Crystal record: NaIn3P2S2 (P-4m2)

NaIn3P2S2 was built from AgIn3P2Se2 (P-4m2; itself a constructed crystal) by replacing Ag by Na, then replacing Se by S.

Method
We optimised the atoms and lattice with plane-wave HSE06 in our DFT code, keeping the symmetry. We then ran v2-sregTM (VASP) on the result. For comparison we relaxed it with r2SCAN (our DFT code) and the machine-learned potential PET-OMAD-S.

Computing times, on virtual CPUs of a shared AMD EPYC server
Method | k-points | One run
HSE06 (our DFT code) | 7×7×2 | 61 s on 2 CPUs
r2SCAN (our DFT code) | 7×7×2 | 40 s on 1 CPU
v2-sregTM (VASP) | 7×7×2 | not given
r2SCAN+D3(BJ) (GPAW) | 7×7×2 | not given
DD-r2SCANH (VASP) | 4×4×1 | not given
PET-OMAD-S | n/a | under 1 s on 1 CPU
One run is the wall time to compute the 8-atom cell from scratch, at fixed geometry with those k-points, plus any analysis of its bands, orbitals and charges, which differs between methods. One run of DD-r2SCANH (VASP) leaves out the run for its permittivity.

The formation energy's elemental references include orthorhombic P and the S8 molecule. v2-sregTM is a simplified and regularised form of Tao and Mo's meta-GGA. v2-sregTM typically makes a semiconductor's gap 0.9 eV too narrow.

Structure
data_NaIn3P2S2
_symmetry_space_group_name_H-M 'P-4m2'
_symmetry_Int_Tables_number 115
_cell_length_a 4.121
_cell_length_b 4.121
_cell_length_c 12.435
_cell_angle_alpha 90
_cell_angle_beta 90
_cell_angle_gamma 90
loop_
_atom_site_label
_atom_site_fract_x
_atom_site_fract_y
_atom_site_fract_z
P1 0 0.5 0.3802
S1 0.5 0 0.1463
Na1 0 0 0
In1 0 0 0.5
In2 0.5 0.5 0.2609

Na has 4 S at 2.75 Å.

Properties
Property | HSE06 | r2SCAN | PET-OMAD-S | v2-sregTM
Band gap (eV) | 1.78 | 1.35 | n/a | 1.16
Formation energy (eV/atom) | −0.652 | −0.715 | −0.520 | n/a
Volume per atom (Å³) | 26.40 | 26.39 | 26.12 | n/a
Bulk modulus (GPa) | n/a | n/a | 46 | n/a
Harmonic-mean electron mass (m_e) | n/a | 0.155 | n/a | 0.145
Harmonic-mean hole mass (m_e) | n/a | 0.41 | n/a | 0.39

In HSE06 the gap is direct.

Stability
At 0 K, HSE06 finds no imaginary vibration at the zone centre.